Relaxed structures: R-3m CuInO2(01-12) on P42/mnm TiO2(110)

2 cells of CuInO2(01-12) on 2 of TiO2(110), with [01-1-1] along [001]; the film is strained by −1.7% and −2.9% in the plane and +3.1% along its normal. The learned potential PET-MAD placed the film on the substrate, for up to three pairs of terminations. DFT then relaxed up to 6 Å on each side of the interface, with the rest of the substrate held and the rest of the film rigid, and the same atoms of each slab alone.

The interface (18 Cu, 18 In, 84 O and 24 Ti atoms), relaxed in r2SCAN+rVV10:
144
Lattice="5.9148 0 0 0 6.4877 0 0 0 57.6" pbc="T T F"
O 0.01 6.484 6.816
O 2.968 6.484 6.816
Ti 1.497 0.003 7.878
Ti 4.454 0.003 7.878
O 1.484 2.026 7.944
O 4.441 2.026 7.944
O 1.485 4.46 7.95
O 4.442 4.46 7.95
Ti 0.004 3.245 8.272
Ti 2.961 3.245 8.272
O 0 0.003 9.355
O 2.958 0.003 9.355
O 0 3.242 10.069
O 2.957 3.242 10.069
Ti 0.012 6.487 11.207
Ti 2.969 6.487 11.207
O 1.478 1.298 11.316
O 4.436 1.298 11.316
O 1.478 5.187 11.315
O 4.435 5.187 11.315
Ti 1.478 3.243 11.427
Ti 4.436 3.243 11.427
O 0 3.244 12.603
O 2.957 3.244 12.603
O 0 0 13.307
O 2.957 0 13.307
Ti 1.479 0 14.577
Ti 4.436 0 14.577
O 1.479 1.974 14.577
O 4.436 1.974 14.577
Ti 0 3.244 14.577
Ti 2.957 3.244 14.577
O 1.479 4.514 14.577
O 4.436 4.514 14.577
O 0 0 15.847
O 2.957 0 15.847
O 0 3.244 16.551
O 2.957 3.244 16.551
Ti 0 0 17.821
Ti 2.957 0 17.821
O 1.479 1.27 17.821
O 4.436 1.27 17.821
Ti 1.479 3.244 17.821
Ti 4.436 3.244 17.821
O 1.479 5.218 17.821
O 4.436 5.218 17.821
O 0 3.244 19.09
O 2.957 3.244 19.09
O 0 0 19.795
O 2.957 0 19.795
Ti 1.48 0.026 20.986
Ti 4.433 0.027 20.985
O 1.481 1.957 21.065
O 4.436 1.959 21.062
Ti 2.956 3.264 21.135
O 1.481 4.542 21.085
O 4.434 4.54 21.084
Ti 5.914 3.261 21.165
O 5.909 0.022 22.332
O 2.968 0.024 22.355
O 0.002 3.219 23.041
O 2.956 3.215 23.039
Ti 0.01 6.47 24.126
Ti 2.957 6.476 24.165
Ti 4.44 3.224 24.443
O 1.482 5.247 24.36
O 4.448 5.263 24.438
O 1.477 1.215 24.455
O 4.453 1.212 24.501
Ti 1.523 3.226 24.487
O 2.989 3.28 25.55
O 5.901 3.29 25.604
O 1.544 5.144 27.287
O 1.567 1.799 27.396
In 0.387 3.47 27.82
Cu 3.223 5.16 27.946
In 0.426 0.223 28.031
Cu 3.238 1.783 28.033
O 4.976 1.845 28.519
O 4.956 5.095 28.49
O 0.758 3.486 30.027
O 0.763 0.219 30.143
In 5.414 1.869 30.668
Cu 2.445 3.477 30.682
In 5.392 5.08 30.663
Cu 2.462 0.229 30.751
O 4.165 0.235 31.336
O 4.137 3.472 31.334
O 0.011 1.854 32.812
O 0.011 5.098 32.812
In 4.656 0.237 33.452
Cu 1.699 1.864 33.451
In 4.656 3.481 33.452
Cu 1.699 5.108 33.451
O 3.385 1.864 34.094
O 3.385 5.107 34.094
O 5.059 0.232 35.61
O 5.059 3.476 35.61
Cu 0.831 0.242 36.249
Cu 0.831 3.486 36.249
In 3.789 1.859 36.25
In 3.789 5.103 36.25
O 2.517 0.242 36.892
O 2.517 3.486 36.892
O 4.191 1.854 38.408
O 4.191 5.098 38.408
In 2.921 0.237 39.048
Cu 5.878 1.864 39.046
In 2.921 3.481 39.048
Cu 5.878 5.108 39.046
O 1.649 1.864 39.69
O 1.649 5.107 39.69
O 3.324 0.232 41.206
O 3.324 3.476 41.206
Cu 5.011 0.242 41.844
In 2.054 1.859 41.846
Cu 5.011 3.486 41.844
In 2.054 5.103 41.846
O 0.782 0.242 42.487
O 0.782 3.486 42.487
O 2.456 1.854 44.003
O 2.456 5.098 44.003
In 1.186 0.237 44.644
Cu 4.143 1.864 44.642
In 1.186 3.481 44.644
Cu 4.143 5.108 44.642
O 5.829 1.864 45.285
O 5.829 5.107 45.285
O 1.702 0.238 46.757
O 1.702 3.482 46.757
Cu 3.408 0.239 47.346
Cu 3.408 3.483 47.346
In 0.466 1.861 47.433
In 0.466 5.105 47.433
O 5.094 0.238 47.999
O 5.094 3.482 47.999
O 0.872 1.858 49.606
O 0.872 5.102 49.606
In 5.393 0.239 50.14
Cu 2.619 1.86 50.142
In 5.393 3.483 50.14
Cu 2.619 5.104 50.142
O 4.299 1.861 50.84
O 4.299 5.104 50.84

The strained slab of R-3m CuInO2(01-12) alone (18 Cu, 18 In and 36 O atoms), relaxed in r2SCAN+rVV10:
72
Lattice="5.9148 0 0 0 6.4877 0 0 0 38.4" pbc="T T F"
O 1.595 1.873 7.408
O 1.595 5.116 7.409
In 0.502 0.251 8.11
Cu 3.276 1.873 8.1
In 0.502 3.495 8.11
Cu 3.276 5.117 8.1
O 5.021 1.873 8.633
O 5.021 5.117 8.633
O 0.793 0.251 10.243
O 0.793 3.494 10.242
In 5.424 1.873 10.819
In 5.424 5.117 10.819
Cu 2.478 0.251 10.898
Cu 2.478 3.494 10.898
O 4.185 0.251 11.486
O 4.185 3.495 11.486
O 0.047 1.871 12.965
O 0.047 5.114 12.965
In 4.692 0.253 13.605
Cu 1.734 1.881 13.603
In 4.692 3.497 13.605
Cu 1.734 5.124 13.603
O 3.421 1.88 14.246
O 3.421 5.124 14.246
O 5.094 0.249 15.762
O 5.094 3.492 15.762
Cu 0.867 0.259 16.401
In 3.825 1.875 16.402
Cu 0.867 3.502 16.401
In 3.825 5.119 16.402
O 2.553 0.258 17.044
O 2.553 3.502 17.044
O 4.227 1.871 18.56
O 4.227 5.114 18.56
In 2.957 0.253 19.2
Cu 5.914 1.881 19.199
In 2.957 3.497 19.2
Cu 5.914 5.124 19.199
O 1.685 1.88 19.842
O 1.685 5.124 19.842
O 3.359 0.249 21.358
O 3.359 3.492 21.358
Cu 5.046 0.259 21.997
In 2.089 1.875 21.998
Cu 5.046 3.502 21.997
In 2.089 5.119 21.998
O 0.818 0.258 22.64
O 0.818 3.502 22.64
O 2.492 1.871 24.156
O 2.492 5.114 24.156
In 1.222 0.253 24.796
Cu 4.179 1.881 24.794
In 1.222 3.497 24.796
Cu 4.179 5.124 24.794
O 5.865 1.88 25.437
O 5.865 5.124 25.437
O 1.738 0.254 26.91
O 1.738 3.498 26.91
Cu 3.444 0.256 27.498
Cu 3.444 3.5 27.498
In 0.501 1.877 27.586
In 0.501 5.121 27.586
O 5.13 0.254 28.151
O 5.13 3.498 28.151
O 0.908 1.875 29.758
O 0.908 5.118 29.758
In 5.429 0.255 30.292
Cu 2.655 1.876 30.295
In 5.429 3.499 30.292
Cu 2.655 5.12 30.295
O 4.335 1.877 30.992
O 4.335 5.12 30.992
